Relaxed crystal structures

ZrTiO4 (P2/c), relaxed in HSE06:
{"group": "P2/c", "cell": {"a": 5.469, "b": 5.487, "c": 5.759, "beta": 117.78}, "sites": [["Zr", "2e", 0, 0.1328, 0.25], ["Ti", "2f", 0.5, 0.6216, 0.25], ["O", "4g", 0.2144, 0.1339, 0.6627], ["O", "4g", 0.6933, 0.6134, 0.6515]]}

ZrTiO4 (C2/m), relaxed in HSE06:
{"group": "C2/m", "cell": {"a": 12.7, "b": 3.864, "c": 6.765, "beta": 106.97}, "sites": [["Ti", "4i", 0.1926, 0, 0.2947], ["Zr", "4i", 0.1048, 0, 0.7195], ["O", "4i", 0.1302, 0, 0.0293], ["O", "4i", 0.2672, 0, 0.649], ["O", "4i", 0.0625, 0, 0.3799], ["O", "4i", 0.3483, 0, 0.2781]]}

ZrTiO4 (I41/amd), relaxed in HSE06:
{"group": "I4_1/amd", "origin": 2, "cell": {"a": 6.776, "c": 6.375}, "sites": [["Zr", "4a", 0, 0.75, 0.125], ["Ti", "4b", 0, 0.25, 0.375], ["O", "16h", 0, 0.0566, 0.1836]]}
